Relaxed structures from a DFT study of Cd on B's site in free-standing monolayer h-BN

They can include metastable forms and reference structures, such as a clean host or a free molecule. Learned potentials proposed many of the starting structures, and made any amorphous part.

A slab (B80CdN81, charge -2, net moment 1 μB), relaxed in r2SCAN+rVV10:
162
Lattice="22.4948 0 0 -11.2474 19.4811 0 0 0 16" pbc="T T F"
N -2.5 10.1 6.615
N 0 10.099 6.591
N 2.5 10.1 6.616
B -3.75 10.822 6.634
B -1.25 10.82 6.584
B 1.25 10.82 6.585
B 3.75 10.822 6.636
N -3.75 12.266 6.615
N -1.25 12.265 6.558
N 1.25 12.265 6.558
N 3.751 12.266 6.616
B -2.502 12.988 6.584
B 0 12.987 6.554
B 2.502 12.988 6.585
N -2.501 14.431 6.591
N 0 14.431 6.558
N 2.501 14.431 6.592
B -1.252 15.153 6.584
B 1.252 15.153 6.585
N -1.251 16.596 6.616
N 1.251 16.596 6.616
B 0 17.317 6.636
B 9.994 -0.001 6.726
B 12.501 -0.001 6.726
N -3.748 7.935 6.725
N -1.249 7.934 6.693
N 1.25 7.934 6.693
N 3.749 7.935 6.726
B -4.996 8.656 6.724
B -2.497 8.652 6.674
B 0 8.651 6.655
B 2.498 8.652 6.675
B 4.996 8.656 6.726
N -4.999 10.101 6.682
N 4.999 10.101 6.683
B -6.249 10.826 6.724
B 6.249 10.826 6.726
N -6.249 12.267 6.725
N 6.249 12.267 6.726
B -5.003 12.992 6.674
B 5.003 12.992 6.676
N -5.001 14.432 6.692
N 5.001 14.432 6.693
B -3.755 15.155 6.655
B 3.755 15.155 6.656
N -3.751 16.596 6.693
N 3.752 16.596 6.693
B -2.505 17.318 6.675
B 2.506 17.318 6.676
N -2.501 18.76 6.726
N 0 18.76 6.683
N 2.501 18.76 6.727
N 9.996 1.442 6.773
N 12.499 1.442 6.773
B 8.739 2.16 6.829
B 11.248 2.161 6.785
B 13.756 2.16 6.829
N 8.746 3.606 6.848
N 11.248 3.606 6.812
N 13.749 3.606 6.847
B 9.994 4.326 6.829
B 12.501 4.326 6.829
N 7.496 5.771 6.848
N 9.997 5.772 6.83
N 12.498 5.772 6.83
N 14.999 5.771 6.847
B -3.743 6.487 6.819
B -1.247 6.483 6.807
B 1.247 6.483 6.808
B 3.743 6.487 6.82
B 6.24 6.488 6.829
B 8.744 6.492 6.829
B 11.248 6.494 6.828
B 13.751 6.492 6.828
B 16.255 6.488 6.828
N 6.247 7.935 6.773
N 8.747 7.937 6.812
N 11.248 7.938 6.83
N 13.748 7.937 6.811
N 16.248 7.935 6.771
B 7.496 8.66 6.785
B 9.997 8.663 6.829
B 12.498 8.663 6.828
B 14.999 8.66 6.783
N 7.499 10.103 6.773
N 9.998 10.104 6.847
N 12.497 10.104 6.847
N 14.996 10.103 6.771
B 8.749 10.833 6.829
B 13.746 10.833 6.828
B -7.501 12.996 6.819
B 7.501 12.996 6.82
B -6.256 15.16 6.807
B 6.256 15.159 6.808
B -5.009 17.319 6.807
B 5.009 17.319 6.808
B -3.758 19.479 6.82
B 3.758 19.479 6.82
N 7.493 1.442 6.869
N 15.002 1.442 6.869
B 7.488 4.323 6.883
B 15.007 4.323 6.883
N -2.5 5.774 6.868
N 0 5.772 6.871
N 2.5 5.774 6.868
N 4.995 5.768 6.869
N 17.5 5.768 6.868
B 11.248 10.834 6.883
N 8.75 12.271 6.869
N 13.745 12.271 6.868
N -7.497 14.429 6.867
N 7.497 14.429 6.868
N -6.249 16.595 6.871
N 6.249 16.595 6.871
N -4.997 18.759 6.868
N 4.997 18.759 6.868
B 6.23 2.157 6.978
B 16.265 2.157 6.978
N 6.246 3.606 6.956
N 16.249 3.606 6.956
B -2.49 4.324 7.049
B 2.491 4.324 7.05
B 4.983 4.317 6.978
B 17.512 4.317 6.978
N 11.248 12.269 6.955
B 10.001 13.008 6.978
B 12.495 13.008 6.977
B -8.747 15.162 7.049
B 8.748 15.162 7.049
B -6.257 19.476 7.049
B 6.257 19.476 7.049
N 4.995 1.442 7.107
N 17.5 1.442 7.107
N 3.747 3.605 7.107
N 18.748 3.605 7.107
B 0 4.321 7.086
N 9.999 14.434 7.107
N 12.496 14.434 7.107
B -7.505 17.32 7.086
B 7.505 17.32 7.086
N -1.259 3.629 7.186
N 1.259 3.629 7.187
N -8.734 16.576 7.186
N 8.734 16.576 7.186
N -7.475 18.757 7.186
N 7.475 18.757 7.186
B 3.719 2.147 7.271
B 18.776 2.147 7.271
B 11.248 15.187 7.27
N 2.51 1.449 7.579
N 19.985 1.449 7.578
B -1.224 2.209 7.637
B 1.224 2.209 7.637
N 11.248 16.583 7.578
B -9.946 17.316 7.637
B 9.947 17.316 7.636
B -8.722 19.437 7.637
B 8.723 19.437 7.636
N 0 1.692 8.052
N -9.782 18.635 8.052
N 9.783 18.635 8.05
Cd 0 0 9.446

A slab (B80CdN81, charge -2, net moment 1 μB), relaxed in HSE06:
162
Lattice="22.4557 0 0 -11.2278 19.4472 0 0 0 16" pbc="T T F"
N -2.495 10.082 6.619
N 0 10.082 6.596
N 2.495 10.082 6.619
B -3.743 10.804 6.637
B -1.248 10.801 6.589
B 1.248 10.801 6.589
B 3.743 10.803 6.638
N -3.744 12.245 6.619
N -1.248 12.244 6.563
N 1.248 12.244 6.563
N 3.744 12.245 6.619
B -2.497 12.966 6.589
B 0 12.965 6.559
B 2.498 12.966 6.589
N -2.497 14.406 6.595
N 0 14.406 6.563
N 2.497 14.406 6.595
B -1.25 15.127 6.589
B 1.25 15.127 6.589
N -1.248 16.567 6.619
N 1.249 16.567 6.619
B 0 17.287 6.637
B 9.977 -0.001 6.725
B 12.479 -0.001 6.725
N -3.742 7.922 6.726
N -1.247 7.92 6.695
N 1.247 7.92 6.695
N 3.742 7.922 6.726
B -4.987 8.641 6.725
B -2.493 8.638 6.677
B 0 8.636 6.659
B 2.493 8.637 6.677
B 4.988 8.641 6.725
N -4.99 10.084 6.683
N 4.991 10.083 6.684
B -6.238 10.807 6.725
B 6.238 10.807 6.725
N -6.238 12.246 6.726
N 6.239 12.245 6.727
B -4.994 12.969 6.677
B 4.994 12.969 6.677
N -4.992 14.407 6.695
N 4.992 14.407 6.695
B -3.749 15.129 6.658
B 3.749 15.129 6.659
N -3.745 16.567 6.695
N 3.745 16.567 6.695
B -2.501 17.287 6.677
B 2.501 17.287 6.677
N -2.496 18.727 6.726
N 0 18.727 6.683
N 2.497 18.727 6.726
N 9.979 1.44 6.769
N 12.478 1.44 6.769
B 8.724 2.156 6.825
B 11.228 2.158 6.781
B 13.733 2.156 6.825
N 8.73 3.6 6.842
N 11.228 3.6 6.807
N 13.726 3.6 6.842
B 9.977 4.318 6.823
B 12.479 4.318 6.823
N 7.483 5.761 6.843
N 9.98 5.761 6.824
N 12.477 5.761 6.823
N 14.973 5.76 6.842
B -3.736 6.476 6.819
B -1.244 6.473 6.81
B 1.245 6.472 6.81
B 3.736 6.476 6.819
B 6.229 6.476 6.826
B 8.729 6.481 6.823
B 11.228 6.482 6.822
B 13.728 6.481 6.823
B 16.227 6.476 6.825
N 6.236 7.921 6.77
N 8.732 7.923 6.807
N 11.228 7.924 6.824
N 13.724 7.923 6.807
N 16.22 7.921 6.77
B 7.483 8.645 6.781
B 9.98 8.648 6.824
B 12.477 8.648 6.823
B 14.973 8.645 6.781
N 7.486 10.086 6.77
N 9.98 10.087 6.843
N 12.476 10.087 6.843
N 14.97 10.086 6.77
B 8.734 10.814 6.826
B 13.722 10.814 6.825
B -7.488 12.973 6.819
B 7.488 12.973 6.819
B -6.245 15.133 6.809
B 6.245 15.133 6.81
B -5 17.289 6.809
B 5 17.289 6.809
B -3.751 19.445 6.819
B 3.752 19.445 6.818
N 7.48 1.439 6.866
N 14.976 1.439 6.866
B 7.475 4.316 6.878
B 14.981 4.316 6.878
N -2.496 5.764 6.868
N 0 5.762 6.874
N 2.496 5.764 6.868
N 4.987 5.758 6.866
N 17.47 5.758 6.866
B 11.228 10.815 6.879
N 8.735 12.25 6.867
N 13.721 12.25 6.866
N -7.484 14.404 6.867
N 7.484 14.404 6.868
N -6.238 16.566 6.873
N 6.238 16.566 6.874
N -4.988 18.727 6.868
N 4.989 18.726 6.868
B 6.219 2.153 6.975
B 16.238 2.153 6.974
N 6.235 3.599 6.951
N 16.222 3.599 6.951
B -2.486 4.318 7.05
B 2.487 4.317 7.05
B 4.974 4.309 6.975
B 17.482 4.309 6.975
N 11.228 12.248 6.952
B 9.983 12.985 6.976
B 12.473 12.985 6.975
B -8.732 15.135 7.049
B -6.245 19.442 7.049
B 6.246 19.442 7.05
N 4.986 1.439 7.105
N 17.47 1.439 7.105
N 3.74 3.598 7.105
N 18.716 3.598 7.105
B 0 4.315 7.09
N 9.981 14.409 7.106
N 12.474 14.409 7.105
B 8.732 15.135 7.05
B -7.491 17.29 7.088
B 7.491 17.289 7.09
N -1.257 3.624 7.19
N 1.257 3.624 7.19
N -8.718 16.547 7.188
N 8.718 16.546 7.19
N -7.461 18.724 7.188
N 7.461 18.724 7.189
B 3.712 2.143 7.269
B 18.744 2.143 7.269
B 11.228 15.161 7.27
N 2.505 1.446 7.578
N 19.951 1.446 7.578
B -1.223 2.209 7.641
B 1.223 2.209 7.641
N 11.228 16.555 7.579
B -9.927 17.284 7.641
B 9.927 17.283 7.642
B -8.704 19.402 7.64
B 8.704 19.402 7.642
N 0 1.697 8.065
N -9.758 18.599 8.064
N 9.758 18.598 8.066
Cd 0 0 9.441

A slab (B80CdN81, charge -1), relaxed in HSE06:
162
Lattice="22.4557 0 0 -11.2278 19.4472 0 0 0 16" pbc="T T F"
N 0 10.082 6.747
B -1.248 10.802 6.745
B 1.248 10.802 6.745
N -1.248 12.244 6.733
N 1.248 12.244 6.734
B -2.497 12.966 6.742
B 0 12.965 6.731
B 2.497 12.966 6.744
N -2.496 14.406 6.741
N 0 14.406 6.732
N 2.496 14.406 6.745
B -1.249 15.127 6.74
B 1.249 15.127 6.743
B 9.978 0 6.823
B 12.478 0 6.827
N -3.743 7.922 6.83
N -1.248 7.92 6.802
N 1.248 7.92 6.8
N 3.743 7.922 6.825
B -4.989 8.642 6.831
B -2.494 8.639 6.794
B 0 8.638 6.779
B 2.494 8.639 6.791
B 4.989 8.642 6.828
N -4.991 10.083 6.802
N -2.495 10.083 6.761
N 2.495 10.083 6.76
N 4.991 10.083 6.801
B -6.238 10.806 6.828
B -3.743 10.804 6.771
B 3.743 10.804 6.772
B 6.238 10.806 6.829
N -6.239 12.245 6.823
N -3.744 12.245 6.757
N 3.744 12.245 6.76
N 6.239 12.245 6.827
B -4.993 12.968 6.787
B 4.993 12.968 6.791
N -4.993 14.407 6.792
N 4.993 14.407 6.799
B -3.747 15.128 6.771
B 3.747 15.128 6.777
N -3.745 16.567 6.791
N -1.248 16.567 6.755
N 1.249 16.567 6.758
N 3.745 16.568 6.798
B -2.499 17.288 6.784
B 0 17.287 6.768
B 2.499 17.288 6.79
N -2.496 18.728 6.819
N 0 18.727 6.798
N 2.496 18.728 6.826
B 7.48 0 6.887
B 14.976 0 6.897
N 7.479 1.44 6.933
N 9.978 1.441 6.859
N 12.478 1.441 6.863
N 14.977 1.441 6.943
B 8.725 2.158 6.901
B 11.228 2.159 6.87
B 13.731 2.158 6.908
N 8.73 3.6 6.919
N 11.228 3.601 6.894
N 13.725 3.6 6.926
B 7.478 4.317 6.948
B 9.978 4.319 6.905
B 12.478 4.319 6.908
N -2.497 5.763 6.938
N 0 5.761 6.939
N 2.497 5.763 6.931
N 4.987 5.757 6.937
N 7.483 5.76 6.92
N 9.98 5.762 6.908
N 12.476 5.762 6.911
N 14.973 5.76 6.928
N 17.469 5.757 6.946
B -3.74 6.478 6.901
B -1.246 6.475 6.887
B 1.246 6.475 6.884
B 3.74 6.478 6.894
B 6.232 6.477 6.904
B 8.73 6.481 6.906
B 11.228 6.482 6.908
B 13.726 6.481 6.91
B 16.224 6.477 6.912
N 6.237 7.921 6.862
N 8.732 7.923 6.894
N 11.228 7.924 6.91
N 13.724 7.923 6.897
N 16.219 7.921 6.867
B 7.484 8.644 6.872
B 9.98 8.646 6.908
B 12.476 8.646 6.909
B 14.972 8.644 6.875
N 7.486 10.085 6.864
N 9.981 10.086 6.924
N 12.475 10.086 6.924
N 14.969 10.085 6.864
B 8.734 10.812 6.908
B 13.721 10.812 6.907
N 8.736 12.25 6.941
N 13.72 12.25 6.938
B -7.488 12.97 6.892
B 7.488 12.97 6.896
N -7.486 14.403 6.926
N 7.486 14.403 6.933
B -6.244 15.13 6.876
B 6.244 15.131 6.884
N -6.239 16.567 6.928
N 6.239 16.567 6.938
B -4.998 17.289 6.874
B 4.998 17.289 6.884
N -4.989 18.728 6.923
N 4.989 18.728 6.934
B 6.222 2.156 7.033
B 16.234 2.156 7.045
N 6.234 3.599 7.014
N 16.221 3.599 7.026
B 4.978 4.31 7.036
B 14.978 4.317 6.957
B 17.478 4.311 7.047
B 11.228 10.812 6.954
N 11.228 12.248 7.021
B 9.984 12.981 7.041
B 12.472 12.981 7.039
B -2.493 4.323 7.113
B 2.493 4.323 7.104
B -8.731 15.127 7.102
B 8.731 15.127 7.108
B -7.485 17.286 7.142
B -6.238 19.445 7.098
B 6.238 19.445 7.11
N 4.984 1.44 7.163
N 17.472 1.441 7.176
N 3.74 3.596 7.165
N 18.716 3.596 7.176
B 0 4.321 7.151
N 9.984 14.41 7.171
N 12.472 14.411 7.168
N -8.717 16.542 7.247
B 7.485 17.286 7.152
N -7.457 18.725 7.244
B 3.718 2.146 7.333
B 18.738 2.146 7.345
N -1.26 3.627 7.257
N 1.26 3.627 7.251
B 11.228 15.154 7.339
N 8.717 16.542 7.255
N 7.457 18.725 7.256
N 2.504 1.445 7.672
N 19.953 1.445 7.683
B -1.239 2.241 7.743
B 1.241 2.24 7.738
N 11.229 16.556 7.679
B -9.906 17.252 7.739
B 9.907 17.252 7.744
B -8.666 19.4 7.735
B 8.667 19.4 7.746
N 0.002 1.78 8.216
N -9.682 18.556 8.215
N 9.685 18.555 8.224
Cd 0.004 -0.001 9.269

A slab (B80CdN81, charge -2, net moment 1 μB), relaxed in HSE06:
162
Lattice="22.4557 0 0 -11.2278 19.4472 0 0 0 16" pbc="T T F"
N -2.495 10.082 6.615
N 0 10.082 6.591
N 2.495 10.082 6.614
B -3.743 10.804 6.633
B -1.248 10.801 6.584
B 1.248 10.801 6.584
B 3.743 10.804 6.632
N -3.744 12.245 6.614
N -1.248 12.244 6.557
N 1.248 12.244 6.557
N 3.744 12.245 6.613
B -2.498 12.966 6.584
B 0 12.965 6.553
B 2.498 12.966 6.583
N -2.497 14.406 6.591
N 0 14.406 6.557
N 2.497 14.406 6.591
B -1.25 15.127 6.583
B 1.25 15.127 6.583
N -1.249 16.567 6.613
N 1.249 16.567 6.614
B 0 17.287 6.632
B 9.977 -0.001 6.718
B 12.479 -0.001 6.719
N -3.742 7.922 6.723
N -1.247 7.92 6.695
N 1.247 7.92 6.694
N 3.742 7.922 6.722
B -4.987 8.641 6.72
B -2.493 8.638 6.675
B 0 8.636 6.657
B 2.493 8.638 6.674
B 4.987 8.641 6.718
N -4.99 10.084 6.678
N 4.99 10.084 6.676
B -6.238 10.808 6.719
B 6.238 10.808 6.718
N -6.239 12.246 6.722
N 6.239 12.246 6.721
B -4.994 12.97 6.674
B 4.994 12.97 6.673
N -4.992 14.407 6.694
N 4.992 14.407 6.693
B -3.749 15.129 6.656
B 3.749 15.129 6.656
N -3.745 16.567 6.693
N 3.745 16.567 6.694
B -2.501 17.288 6.673
B 2.501 17.288 6.674
N -2.497 18.727 6.722
N 0 18.727 6.677
N 2.497 18.727 6.722
N 9.978 1.44 6.762
N 12.478 1.44 6.762
B 8.723 2.156 6.818
B 11.228 2.158 6.772
B 13.733 2.156 6.819
N 8.73 3.6 6.833
N 11.228 3.6 6.796
N 13.726 3.6 6.834
B 9.977 4.318 6.812
B 12.479 4.318 6.812
N 7.482 5.761 6.833
N 9.979 5.762 6.81
N 12.476 5.762 6.811
N 14.973 5.761 6.835
B -3.736 6.476 6.818
B -1.245 6.473 6.811
B 1.245 6.473 6.811
B 3.736 6.476 6.817
B 6.229 6.476 6.818
B 8.728 6.481 6.811
B 11.228 6.482 6.809
B 13.727 6.481 6.812
B 16.227 6.476 6.82
N 6.236 7.921 6.761
N 8.732 7.924 6.795
N 11.228 7.924 6.81
N 13.724 7.924 6.796
N 16.22 7.921 6.763
B 7.483 8.645 6.771
B 9.979 8.648 6.811
B 12.476 8.648 6.812
B 14.973 8.645 6.772
N 7.486 10.086 6.761
N 9.98 10.087 6.833
N 12.475 10.087 6.833
N 14.97 10.086 6.762
B 8.734 10.815 6.818
B 13.722 10.815 6.818
B -7.488 12.974 6.816
B 7.488 12.974 6.816
B -6.245 15.133 6.809
B 6.245 15.133 6.809
B -5 17.289 6.809
B 5 17.289 6.81
B -3.752 19.445 6.816
B 3.752 19.445 6.817
N 7.479 1.439 6.863
N 14.976 1.439 6.864
N 6.234 3.599 6.948
N 16.222 3.599 6.949
B 7.475 4.316 6.871
B 14.981 4.316 6.872
N -2.496 5.764 6.87
N 0 5.762 6.876
N 2.496 5.764 6.869
N 4.986 5.758 6.863
N 17.47 5.758 6.864
B 11.228 10.816 6.871
N 11.228 12.249 6.947
N 8.735 12.25 6.862
N 13.721 12.25 6.862
N -7.484 14.404 6.868
N 7.484 14.404 6.868
N -6.237 16.566 6.875
N 6.238 16.566 6.875
N -4.989 18.727 6.868
N 4.989 18.727 6.869
B 6.218 2.153 6.973
B 16.237 2.153 6.974
B 4.973 4.309 6.973
B 17.482 4.309 6.975
B 9.983 12.986 6.973
B 12.473 12.986 6.973
N 4.986 1.439 7.107
N 17.47 1.44 7.108
N 3.74 3.598 7.107
N 18.716 3.598 7.108
B -2.486 4.318 7.053
B 0 4.315 7.093
B 2.486 4.317 7.052
N 9.982 14.41 7.106
N 12.474 14.41 7.106
B -8.732 15.135 7.052
B 8.732 15.135 7.051
B -7.491 17.29 7.093
B 7.491 17.29 7.093
B -6.246 19.442 7.052
B 6.246 19.442 7.053
N -1.257 3.624 7.194
N 1.257 3.624 7.193
N -8.718 16.547 7.193
N 8.718 16.547 7.193
N -7.461 18.724 7.193
N 7.461 18.724 7.193
B 3.712 2.143 7.272
B 18.744 2.143 7.273
B 11.228 15.161 7.272
N 2.505 1.446 7.582
N 19.951 1.446 7.583
B -1.223 2.208 7.645
B 1.223 2.208 7.645
N 11.228 16.555 7.582
B -9.927 17.284 7.645
B 9.927 17.284 7.645
B -8.704 19.402 7.645
B 8.704 19.402 7.645
N 0 1.697 8.069
N -9.758 18.599 8.069
N 9.758 18.599 8.069
Cd 0 0 9.447

A slab (B80CdN81, charge +1, net moment 2 μB), relaxed in rev-vdW-DF2:
162
Lattice="22.5838 0 0 -11.2919 19.5581 0 0 0 16" pbc="T T F"
B 10.038 0.002 6.818
B 12.546 0.002 6.811
N 10.036 1.45 6.822
N 12.547 1.45 6.815
B 11.292 2.174 6.811
B 13.801 2.175 6.844
N 8.782 3.622 6.844
N 11.292 3.622 6.806
N 13.802 3.622 6.836
B 10.037 4.347 6.814
B 12.546 4.347 6.81
N 7.528 5.794 6.844
N 10.037 5.795 6.803
N 12.547 5.795 6.801
N 15.056 5.794 6.839
B 8.783 6.519 6.813
B 11.292 6.519 6.796
B 13.801 6.519 6.811
N -3.765 7.968 6.849
N 3.765 7.968 6.847
N 6.274 7.967 6.822
N 8.783 7.968 6.804
N 11.292 7.968 6.798
N 13.801 7.968 6.805
N 16.31 7.967 6.824
B -5.021 8.692 6.824
B -2.511 8.693 6.839
B 0 8.693 6.845
B 2.511 8.693 6.836
B 5.021 8.692 6.82
B 7.529 8.692 6.808
B 10.038 8.692 6.806
B 12.546 8.692 6.807
B 15.055 8.692 6.812
N -5.02 10.141 6.81
N -2.51 10.14 6.808
N 0 10.139 6.807
N 2.51 10.14 6.802
N 5.02 10.141 6.801
N 7.529 10.141 6.811
N 10.038 10.142 6.828
N 12.546 10.142 6.831
N 15.054 10.141 6.819
B -6.274 10.864 6.819
B -3.765 10.865 6.805
B -1.255 10.865 6.798
B 1.255 10.865 6.794
B 3.765 10.865 6.795
B 6.274 10.864 6.809
B 8.784 10.865 6.837
B 13.8 10.865 6.844
N -6.274 12.313 6.84
N -3.765 12.314 6.804
N -1.255 12.314 6.786
N 1.255 12.314 6.781
N 3.765 12.314 6.791
N 6.274 12.313 6.826
B -5.019 13.037 6.831
B -2.51 13.038 6.795
B 0 13.039 6.78
B 2.51 13.038 6.785
B 5.019 13.037 6.815
N -2.511 14.489 6.801
N 0 14.488 6.78
N 2.511 14.489 6.789
N 5.021 14.488 6.838
B -3.764 15.212 6.836
B -1.255 15.213 6.791
B 1.255 15.213 6.784
B 3.764 15.212 6.82
N -1.255 16.662 6.799
N 1.255 16.662 6.791
N 3.765 16.662 6.84
B -2.508 17.387 6.83
B 0 17.386 6.794
B 2.508 17.387 6.817
N -2.509 18.835 6.843
N 0 18.835 6.8
N 2.509 18.835 6.83
B 7.532 0.002 6.902
B 15.052 0.002 6.885
N 7.525 1.45 6.908
N 15.058 1.45 6.893
B 8.782 2.175 6.854
N 6.273 3.622 6.947
N 16.311 3.622 6.935
B 7.529 4.347 6.874
B 15.055 4.347 6.865
N 5.019 5.792 6.911
N 17.565 5.792 6.906
B -3.768 6.522 6.904
B -1.258 6.523 6.942
B 1.258 6.523 6.943
B 3.768 6.522 6.907
B 6.274 6.519 6.855
B 16.309 6.519 6.852
N -1.255 7.967 6.867
N 1.255 7.967 6.866
B 11.292 10.865 6.856
N 8.785 12.316 6.885
N 11.292 12.315 6.924
N 13.799 12.316 6.894
B 7.528 13.034 6.879
B 15.056 13.034 6.893
N -5.02 14.488 6.857
N 7.527 14.483 6.939
B -6.272 15.207 6.93
B 6.273 15.208 6.911
N -3.765 16.662 6.858
B -5.014 17.387 6.933
B 5.015 17.387 6.914
N 5.014 18.835 6.944
B 6.274 2.175 6.982
B 16.31 2.175 6.966
B 5.021 4.346 6.984
B 17.563 4.345 6.974
N -2.513 5.799 6.968
N 0 5.797 7.004
N 2.513 5.799 6.972
B 10.039 13.037 6.957
B 12.545 13.037 6.962
N -7.527 14.483 6.954
N -6.272 16.66 6.992
N 6.273 16.66 6.972
N -5.014 18.835 6.964
B 5.036 0.003 7.095
B 17.548 0.003 7.077
N 5.018 1.451 7.107
N 17.566 1.451 7.09
N 3.765 3.62 7.111
N 18.818 3.62 7.1
B 2.521 4.36 7.102
B 20.063 4.36 7.095
N 10.039 14.487 7.081
N 12.544 14.487 7.087
B 8.777 15.195 7.07
B 13.807 15.195 7.082
B 7.514 17.377 7.141
B 3.764 2.173 7.227
B 18.819 2.173 7.214
N -1.267 3.646 7.237
N 1.266 3.646 7.242
B 0 4.363 7.169
B 11.292 15.212 7.204
N -8.768 16.638 7.225
N 8.767 16.638 7.213
B -7.514 17.377 7.158
N -7.501 18.832 7.233
N 7.501 18.832 7.217
N 2.515 1.452 7.485
N 20.068 1.451 7.475
B -1.276 2.229 7.548
N 11.291 16.653 7.467
B -9.999 17.338 7.54
B 9.998 17.338 7.534
B -8.724 19.547 7.549
B 8.722 19.547 7.537
B 1.275 2.229 7.553
N -0.001 1.702 7.966
N -9.817 18.704 7.962
N 9.814 18.704 7.954
Cd 11.287 19.552 9.22

A slab (B80CdN81, net moment 1 μB), relaxed in rev-vdW-DF2:
162
Lattice="22.5838 0 0 -11.2919 19.5581 0 0 0 16" pbc="T T F"
Cd 0.016 0.01 6.747
N 9.732 18.66 7.741
N -9.811 18.751 8.039
N 0.039 1.679 8.053
B 9.942 17.345 8.241
B 8.697 19.496 8.244
N 20.063 1.429 8.348
N 11.271 16.664 8.342
B 21.313 2.197 8.362
B -10.021 17.36 8.356
B 2.578 0.001 8.461
B 1.291 2.227 8.464
N 2.534 1.461 8.559
B 18.826 2.154 8.636
B 11.279 15.229 8.632
N -1.262 3.63 8.675
N 8.753 16.636 8.713
N -8.778 16.651 8.679
N 7.489 18.821 8.715
N 17.565 1.443 8.798
B 3.773 2.178 8.812
N 1.274 3.65 8.755
N 18.821 3.61 8.754
B 20.068 4.345 8.782
B -0.001 4.35 8.789
N 10.033 14.492 8.793
N 12.537 14.496 8.752
B 13.798 15.208 8.785
B -7.523 17.382 8.795
B 7.507 17.373 8.817
N -7.491 18.836 8.761
B 5.039 0.004 8.922
N 5.027 1.453 8.929
B 16.317 2.168 8.926
N 3.772 3.626 8.925
N 16.313 3.618 8.925
B 17.569 4.336 8.875
B 2.523 4.36 8.913
N -2.511 5.791 8.914
N 17.567 5.788 8.939
N 11.289 12.319 8.92
N 13.796 12.32 8.939
B 10.036 13.048 8.92
B 12.54 13.048 8.872
N -7.532 14.488 8.919
B 8.771 15.207 8.865
B 6.261 19.551 8.87
N 15.06 1.448 9.045
B 6.278 2.177 9.047
B 5.024 4.348 9.043
B 15.06 4.343 9.001
N -0.001 5.791 8.953
N 2.514 5.801 9.038
N 15.058 5.793 9.008
B -1.258 6.515 8.979
B 1.254 6.517 9.042
B 13.804 6.519 9.042
B 16.313 6.515 8.988
B 18.819 6.515 8.959
N -3.765 7.964 9.024
N 13.802 7.969 9.033
N 16.311 7.966 9.014
B 12.547 8.696 9.04
B 15.056 8.693 9.021
B 17.564 8.69 9.033
N 12.546 10.145 9.005
N 15.054 10.143 9.014
B -6.276 10.866 9.034
B 11.291 10.871 8.996
B 13.799 10.871 8.987
N -6.277 12.315 9.027
N 8.784 12.32 9.036
B 15.052 13.04 8.962
N 7.524 14.484 9.043
B -6.278 15.211 8.987
N -6.276 16.661 8.962
N 6.264 16.655 9.034
N 5.013 18.832 9.05
B 7.534 0.001 9.12
B 15.055 -0.001 9.097
N 7.531 1.451 9.117
B 13.807 2.172 9.091
N 6.278 3.625 9.078
N 8.786 3.624 9.146
N 11.296 3.623 9.137
N 13.805 3.621 9.063
B 7.532 4.349 9.127
B 10.042 4.348 9.141
B 12.551 4.346 9.096
N 5.022 5.796 9.108
N 7.531 5.797 9.142
N 10.041 5.797 9.129
N 12.549 5.796 9.078
B 3.768 6.523 9.109
B 6.277 6.522 9.144
B 8.786 6.523 9.138
B 11.295 6.522 9.097
N -1.257 7.963 9.065
N 1.253 7.964 9.122
N 8.785 7.971 9.131
N 11.294 7.971 9.076
B -2.512 8.689 9.07
B -0.003 8.689 9.123
B 10.039 8.697 9.091
N -5.021 10.14 9.058
N -2.512 10.138 9.117
N 7.53 10.145 9.145
N 10.038 10.146 9.056
B -3.767 10.864 9.1
B 8.784 10.872 9.082
N -3.768 12.313 9.12
B -5.023 13.038 9.075
B 7.527 13.04 9.088
N -5.024 14.488 9.073
B -3.768 15.211 9.132
B 6.27 15.21 9.097
N -3.768 16.66 9.134
B -5.02 17.385 9.053
B 5.015 17.383 9.101
N -5.01 18.835 9.05
B 10.04 0.001 9.195
B 12.548 0 9.187
N 10.04 1.45 9.179
N 12.55 1.449 9.155
B 8.786 2.175 9.152
B 11.296 2.174 9.161
N 3.765 7.969 9.166
N 6.276 7.97 9.169
B 2.508 8.69 9.17
B 5.02 8.694 9.184
B 7.531 8.696 9.152
N -0.003 10.137 9.175
N 2.507 10.138 9.212
N 5.019 10.142 9.205
B -1.258 10.862 9.165
B 1.252 10.863 9.212
B 3.763 10.864 9.222
B 6.274 10.867 9.177
N -1.259 12.312 9.195
N 1.251 12.311 9.24
N 3.762 12.313 9.238
N 6.273 12.314 9.17
B -2.513 13.037 9.168
B -0.004 13.036 9.23
B 2.507 13.037 9.248
B 5.018 13.038 9.206
N -2.514 14.486 9.182
N -0.004 14.486 9.244
N 5.016 14.486 9.193
B -1.258 15.21 9.219
B 3.763 15.211 9.22
N -1.258 16.66 9.222
N 1.252 16.66 9.245
N 3.761 16.659 9.196
B -2.511 17.385 9.182
B -0.001 17.384 9.232
B 2.508 17.384 9.213
N -2.507 18.834 9.178
N 0.001 18.834 9.216
N 2.509 18.834 9.179
N 2.507 14.486 9.253
B 1.252 15.21 9.252
